Relaxed crystal structures

LuScO3 (Pnma), relaxed in HSE06:
{"group": "Pnma", "cell": {"a": 5.643, "b": 7.908, "c": 5.348}, "sites": [["Lu", "4c", 0.0624, 0.25, 0.9774], ["Sc", "4b", 0, 0, 0.5], ["O", "4c", 0.4364, 0.25, 0.1374], ["O", "8d", 0.3068, 0.0724, 0.6902]]}

Sc2O3 (Pnma), relaxed in HSE06:
{"group": "Pnma", "cell": {"a": 5.589, "b": 3.044, "c": 12.118}, "sites": [["Sc", "4c", 0.7596, 0.25, 0.55], ["Sc", "4c", 0.185, 0.25, 0.1967], ["O", "4c", 0.0269, 0.25, 0.3956], ["O", "4c", 0.8641, 0.25, 0.9358], ["O", "4c", 0.1328, 0.25, 0.7794]]}

Lu7Sc5O18 (P21/c), relaxed in HSE06:
{"group": "P2_1/c", "cell": {"a": 13.371, "b": 5.67, "c": 9.623, "beta": 92.5}, "sites": [["Lu", "2a", 0, 0, 0], ["Sc", "2b", 0.5, 0, 0], ["Sc", "4e", 0.3344, -0.0001, 0.3335], ["Sc", "4e", 0.1688, -0.002, 0.6698], ["Lu", "4e", 0.0791, 0.0591, 0.33], ["Lu", "4e", 0.41, 0.0625, 0.658], ["Lu", "4e", 0.7387, 0.0615, 0.9899], ["O", "4e", 0.1355, 0.4303, 0.3796], ["O", "4e", 0.4629, 0.4365, 0.7124], ["O", "4e", 0.7943, 0.4314, 0.0444], ["O", "4e", 0.0407, 0.3206, 0.112], ["O", "4e", 0.3739, 0.3045, 0.4466], ["O", "4e", 0.7032, 0.3046, 0.7795], ["O", "4e", 0.9172, 0.3068, 0.3397], ["O", "4e", 0.2567, 0.3055, 0.6822], ["O", "4e", 0.5869, 0.3062, 0.0155]]}

Lu7Sc5O18 (Pm), relaxed in HSE06:
{"group": "Pm", "cell": {"a": 13.589, "b": 3.316, "c": 8.267, "beta": 101.78}, "sites": [["Lu", "1a", 0.136, 0, 0.487], ["Lu", "1a", 0.8684, 0, 0.5175], ["Lu", "1b", 0.6362, 0.5, 0.4922], ["Lu", "1b", 0.3647, 0.5, 0.5158], ["Sc", "1a", 0.192, 0, 0.1386], ["Lu", "1a", 0.8154, 0, 0.8724], ["Lu", "1b", 0.6888, 0.5, 0.1375], ["Lu", "1b", 0.3126, 0.5, 0.8739], ["Sc", "1a", 0.4695, 0, 0.1889], ["Sc", "1a", 0.5304, 0, 0.8204], ["Sc", "1b", 0.9741, 0.5, 0.1848], ["Sc", "1b", 0.0341, 0.5, 0.8227], ["O", "1a", 0.001, 0, 0.0036], ["O", "1b", 0.498, 0.5, 0.0037], ["O", "1a", 0.0366, 0, 0.6729], ["O", "1a", 0.9707, 0, 0.3371], ["O", "1b", 0.533, 0.5, 0.6712], ["O", "1b", 0.4677, 0.5, 0.338], ["O", "1a", 0.2867, 0, 0.3764], ["O", "1a", 0.7146, 0, 0.6259], ["O", "1b", 0.7888, 0.5, 0.3843], ["O", "1b", 0.2133, 0.5, 0.6248], ["O", "1a", 0.327, 0, 0.05], ["O", "1a", 0.6713, 0, 0.9617], ["O", "1b", 0.8312, 0.5, 0.0479], ["O", "1b", 0.1731, 0.5, 0.9754], ["O", "1a", 0.378, 0, 0.7278], ["O", "1a", 0.6219, 0, 0.2798], ["O", "1b", 0.8817, 0.5, 0.7289], ["O", "1b", 0.1261, 0.5, 0.275]]}

LuScO3 (Cmcm), relaxed in HSE06:
{"group": "Cmcm", "cell": {"a": 3.102, "b": 10.104, "c": 7.362}, "sites": [["Lu", "4c", 0, 0.2569, 0.25], ["Sc", "4a", 0, 0, 0], ["O", "4c", 0, 0.9079, 0.25], ["O", "8f", 0, 0.6377, 0.4346]]}

TlLu6Sc5O18 (P21/c), relaxed in HSE06:
{"group": "P2_1/c", "cell": {"a": 13.467, "b": 5.675, "c": 9.603, "beta": 92.74}, "sites": [["Tl", "2a", 0, 0, 0], ["Sc", "2b", 0.5, 0, 0], ["Sc", "4e", 0.3343, 0.0008, 0.3327], ["Sc", "4e", 0.1713, -0.0046, 0.6701], ["Lu", "4e", 0.0767, 0.0609, 0.3435], ["Lu", "4e", 0.4107, 0.0623, 0.6579], ["Lu", "4e", 0.7357, 0.0588, 0.9908], ["O", "4e", 0.1402, 0.4265, 0.3766], ["O", "4e", 0.4627, 0.4371, 0.7118], ["O", "4e", 0.7929, 0.425, 0.0439], ["O", "4e", 0.0453, 0.3352, 0.0938], ["O", "4e", 0.3753, 0.3045, 0.4444], ["O", "4e", 0.7024, 0.3006, 0.7819], ["O", "4e", 0.9218, 0.3052, 0.3286], ["O", "4e", 0.2605, 0.2996, 0.6795], ["O", "4e", 0.5865, 0.3061, 0.0167]]}

TlLu3Sc4O12 (Pm), relaxed in HSE06:
{"group": "Pm", "cell": {"a": 5.629, "b": 7.924, "c": 5.399, "beta": 91.19}, "sites": [["Tl", "1a", 0.058, 0, 0.98], ["Lu", "1b", 0.4553, 0.5, 0.4519], ["Lu", "1b", 0.9495, 0.5, 0.0034], ["Lu", "1a", 0.5747, 0, 0.4963], ["Sc", "2c", 0.02, 0.2536, 0.4816], ["Sc", "2c", 0.5054, 0.2553, -0.0277], ["O", "1a", 0.4381, 0, 0.1003], ["O", "1b", 0.0769, 0.5, 0.6189], ["O", "1b", 0.5776, 0.5, 0.839], ["O", "1a", 0.9497, 0, 0.363], ["O", "2c", 0.3477, 0.1946, 0.6392], ["O", "2c", 0.2129, 0.3278, 0.1715], ["O", "2c", 0.7157, 0.323, 0.2777], ["O", "2c", 0.8259, 0.1811, 0.7902]]}

TlLu6Sc5O18 (P21/c), relaxed in r2SCAN:
{"group": "P2_1/c", "cell": {"a": 13.453, "b": 5.681, "c": 9.587, "beta": 92.74}, "sites": [["Tl", "2a", 0, 0, 0], ["Sc", "2b", 0.5, 0, 0], ["Sc", "4e", 0.3341, 0.0009, 0.3327], ["Sc", "4e", 0.1717, -0.0044, 0.67], ["Lu", "4e", 0.0769, 0.0619, 0.3428], ["Lu", "4e", 0.411, 0.0635, 0.6578], ["Lu", "4e", 0.7353, 0.06, 0.9908], ["O", "4e", 0.1414, 0.4253, 0.3773], ["O", "4e", 0.463, 0.437, 0.7123], ["O", "4e", 0.7934, 0.4244, 0.0447], ["O", "4e", 0.045, 0.3364, 0.0946], ["O", "4e", 0.3748, 0.3054, 0.444], ["O", "4e", 0.7014, 0.302, 0.7819], ["O", "4e", 0.9212, 0.3048, 0.3272], ["O", "4e", 0.2602, 0.3009, 0.6786], ["O", "4e", 0.586, 0.3074, 0.0161]]}

TlLu3Sc4O12 (Pm), relaxed in r2SCAN:
{"group": "Pm", "cell": {"a": 5.641, "b": 7.914, "c": 5.393, "beta": 91.18}, "sites": [["Tl", "1a", 0.058, 0, 0.98], ["Lu", "1b", 0.4515, 0.5, 0.4535], ["Lu", "1b", 0.9447, 0.5, 0.0043], ["Lu", "1a", 0.5741, 0, 0.4992], ["Sc", "2c", 0.0169, 0.2538, 0.4829], ["Sc", "2c", 0.5021, 0.2553, -0.0257], ["O", "1a", 0.4405, 0, 0.1049], ["O", "1b", 0.0751, 0.5, 0.6223], ["O", "1b", 0.5748, 0.5, 0.8388], ["O", "1a", 0.9471, 0, 0.3662], ["O", "2c", 0.3455, 0.1943, 0.6393], ["O", "2c", 0.2087, 0.3284, 0.1717], ["O", "2c", 0.7122, 0.324, 0.28], ["O", "2c", 0.8213, 0.1821, 0.7913]]}

LuScO3 (Ibca), relaxed in HSE06:
{"group": "Ibca", "cell": {"a": 10.084, "b": 10.105, "c": 10.15}, "sites": [["Sc", "8b", 0.25, 0.25, 0.25], ["Sc", "8c", 0.9632, 0, 0.25], ["Lu", "8d", 0.25, 0.9666, 0], ["Lu", "8e", 0, 0.25, 0.9638], ["O", "16f", 0.3906, 0.1517, 0.3761], ["O", "16f", 0.3829, 0.3918, 0.1595], ["O", "16f", 0.1565, 0.3787, 0.3843]]}

TlLu6Sc5O18 (Pc), relaxed in HSE06:
{"group": "Pc", "cell": {"a": 13.47, "b": 5.651, "c": 9.656, "beta": 92.15}, "sites": [["Lu", "2a", 0, 0.7436, 0], ["Sc", "2a", 0.5014, 0.7539, -0.0007], ["Sc", "2a", 0.3368, 0.7483, 0.3339], ["Sc", "2a", 0.6612, 0.7475, 0.6657], ["Sc", "2a", 0.1672, 0.7614, 0.675], ["Sc", "2a", 0.828, 0.767, 0.3286], ["Tl", "2a", 0.0858, 0.7935, 0.3284], ["Lu", "2a", 0.9161, 0.7017, 0.6571], ["Lu", "2a", 0.4102, 0.8125, 0.6571], ["Lu", "2a", 0.59, 0.6888, 0.3426], ["Lu", "2a", 0.7457, 0.7988, 0.9818], ["Lu", "2a", 0.2666, 0.6883, 0.0124], ["O", "2a", 0.1359, 0.1787, 0.389], ["O", "2a", 0.8655, 0.322, 0.6274], ["O", "2a", 0.461, 0.1897, 0.7127], ["O", "2a", 0.534, 0.3159, 0.2882], ["O", "2a", 0.7866, 0.1754, 0.0431], ["O", "2a", 0.2078, 0.3172, 0.9643], ["O", "2a", 0.038, 0.0345, 0.1399], ["O", "2a", 0.9578, 0.379, 0.9216], ["O", "2a", 0.3738, 0.0511, 0.4465], ["O", "2a", 0.6257, 0.4398, 0.5509], ["O", "2a", 0.6991, 0.0415, 0.7854], ["O", "2a", 0.2921, 0.4431, 0.2235], ["O", "2a", 0.8912, 0.1129, 0.352], ["O", "2a", 0.07, 0.4771, 0.6657], ["O", "2a", 0.2598, 0.0566, 0.6826], ["O", "2a", 0.7358, 0.4681, 0.3146], ["O", "2a", 0.5756, 0.0721, 0.0201], ["O", "2a", 0.4086, 0.4518, 0.9865]]}

TlLu6Sc5O18 (Pm), relaxed in HSE06:
{"group": "Pm", "cell": {"a": 13.717, "b": 3.308, "c": 8.261, "beta": 101.77}, "sites": [["Lu", "1a", 0.136, 0, 0.487], ["Lu", "1a", 0.8707, 0, 0.5191], ["Lu", "1b", 0.6348, 0.5, 0.4942], ["Lu", "1b", 0.3635, 0.5, 0.5152], ["Sc", "1a", 0.1915, 0, 0.1384], ["Lu", "1a", 0.8158, 0, 0.8705], ["Tl", "1b", 0.6929, 0.5, 0.1447], ["Lu", "1b", 0.3116, 0.5, 0.8741], ["Sc", "1a", 0.4663, 0, 0.1875], ["Sc", "1a", 0.5263, 0, 0.8228], ["Sc", "1b", 0.9754, 0.5, 0.1837], ["Sc", "1b", 0.0348, 0.5, 0.8231], ["O", "1a", 0.002, 0, 0.0026], ["O", "1b", 0.4872, 0.5, -0.002], ["O", "1a", 0.0366, 0, 0.6723], ["O", "1a", 0.9702, 0, 0.3365], ["O", "1b", 0.5325, 0.5, 0.6734], ["O", "1b", 0.4655, 0.5, 0.3379], ["O", "1a", 0.285, 0, 0.376], ["O", "1a", 0.7146, 0, 0.6286], ["O", "1b", 0.789, 0.5, 0.3897], ["O", "1b", 0.2125, 0.5, 0.6246], ["O", "1a", 0.3244, 0, 0.0505], ["O", "1a", 0.6696, 0, 0.9638], ["O", "1b", 0.835, 0.5, 0.0437], ["O", "1b", 0.1721, 0.5, 0.975], ["O", "1a", 0.3764, 0, 0.7248], ["O", "1a", 0.618, 0, 0.2861], ["O", "1b", 0.8829, 0.5, 0.7265], ["O", "1b", 0.1255, 0.5, 0.275]]}

TlLu6Sc5O18 (Cm), relaxed in HSE06:
{"group": "Cm", "cell": {"a": 6.145, "b": 10.65, "c": 12.081, "beta": 89.49}, "sites": [["Tl", "2a", 0.333, 0, 0], ["Sc", "4b", 0.8342, 0.167, 0.0015], ["Sc", "2a", 0.6641, 0, 0.5008], ["Sc", "4b", 0.1663, 0.1664, 0.5005], ["Lu", "2a", -0.002, 0, 0.2747], ["Lu", "2a", -0.0133, 0, 0.7713], ["Lu", "4b", 0.0075, 0.3301, 0.2355], ["Lu", "4b", -0.0035, 0.3303, 0.7328], ["O", "2a", 0.3123, 0, 0.1726], ["O", "4b", 0.8513, 0.1509, 0.1729], ["O", "2a", 0.6864, 0, 0.6698], ["O", "4b", 0.1495, 0.1521, 0.669], ["O", "2a", 0.638, 0, 0.3345], ["O", "4b", 0.6839, 0.3202, 0.3336], ["O", "2a", 0.3541, 0, 0.8289], ["O", "4b", 0.3124, 0.317, 0.8315], ["O", "2a", -0.0021, 0, 0.4735], ["O", "2a", 0.9732, 0, 0.9664], ["O", "4b", 0.0135, 0.321, 0.0297], ["O", "4b", -0.0007, 0.3325, 0.5228]]}

TlLu6Sc5O18 (P1), relaxed in HSE06:
{"group": "P1", "cell": {"a": 7.863, "b": 9.648, "c": 11.193, "alpha": 72.2, "beta": 88.6, "gamma": 66.81}, "sites": [["Tl", "1a", 0.008, 0.996, 0.004], ["Tl", "1a", 0.4883, 0.0051, 0.4938], ["Sc", "1a", 0.6759, 0.6586, 0.3309], ["Sc", "1a", 0.3439, 0.3243, 0.6687], ["Sc", "1a", 0.8225, 0.3348, 0.1573], ["Sc", "1a", 0.1574, 0.6682, 0.8226], ["Sc", "1a", 0.9907, -0.0003, 0.4903], ["Sc", "1a", 0.6584, 0.6682, 0.8251], ["Sc", "1a", 0.3233, 0.3363, 0.1549], ["Sc", "1a", 0.1749, 0.6559, 0.3366], ["Sc", "1a", 0.8432, 0.326, 0.6648], ["Sc", "1a", 0.5103, 0.9907, 0.0007], ["Lu", "1a", 0.7752, 0.997, 0.2655], ["Lu", "1a", 0.4487, 0.6571, 0.5979], ["Lu", "1a", 0.1112, 0.333, 0.929], ["Lu", "1a", 0.8772, 0.6842, 0.0723], ["Lu", "1a", 0.5438, 0.3604, 0.4053], ["Lu", "1a", 0.2079, 0.0165, 0.738], ["Lu", "1a", 0.7177, 0.0256, 0.7361], ["Lu", "1a", 0.3825, 0.6908, 0.0689], ["Lu", "1a", 0.0465, 0.3615, 0.3981], ["Lu", "1a", 0.2728, 0.9928, 0.2687], ["Lu", "1a", 0.9434, 0.6492, 0.6042], ["Lu", "1a", 0.6014, 0.3298, 0.9337], ["O", "1a", 0.9048, 0.2421, 0.0044], ["O", "1a", 0.5803, 0.8892, 0.336], ["O", "1a", 0.2503, 0.556, 0.6776], ["O", "1a", 0.7578, 0.4259, 0.3074], ["O", "1a", 0.424, 0.0904, 0.6567], ["O", "1a", 0.0959, 0.7482, 0.9769], ["O", "1a", 0.0137, 0.1758, 0.5552], ["O", "1a", 0.6812, 0.8427, 0.8918], ["O", "1a", 0.343, 0.5072, 0.2258], ["O", "1a", 0.991, 0.804, 0.4297], ["O", "1a", 0.6642, 0.4725, 0.7607], ["O", "1a", 0.325, 0.1397, 0.0918], ["O", "1a", 0.7715, 0.9525, 0.0847], ["O", "1a", 0.4476, 0.6213, 0.4106], ["O", "1a", 0.1064, 0.3023, 0.7406], ["O", "1a", 0.0257, 0.4247, 0.1118], ["O", "1a", 0.6986, 0.1016, 0.4382], ["O", "1a", 0.3606, 0.7575, 0.7754], ["O", "1a", 0.9679, 0.8682, 0.6704], ["O", "1a", 0.6321, 0.5353, 0.004], ["O", "1a", 0.2893, 0.2042, 0.3301], ["O", "1a", 0.1833, 0.8441, 0.1914], ["O", "1a", 0.834, 0.5198, 0.5152], ["O", "1a", 0.5072, 0.1862, 0.8526], ["O", "1a", 0.2908, 0.9554, 0.9386], ["O", "1a", 0.9472, 0.6264, 0.2759], ["O", "1a", 0.6114, 0.2956, 0.6092], ["O", "1a", 0.6117, 0.2474, 0.1536], ["O", "1a", 0.2742, 0.9058, 0.4879], ["O", "1a", 0.947, 0.5826, 0.8241], ["O", "1a", 0.9769, 0.1112, 0.2879], ["O", "1a", 0.6526, 0.7685, 0.6301], ["O", "1a", 0.3102, 0.4469, 0.9576], ["O", "1a", 0.2462, 0.4276, 0.4762], ["O", "1a", 0.9141, 0.1011, 0.799], ["O", "1a", 0.582, 0.7605, 0.1399]]}
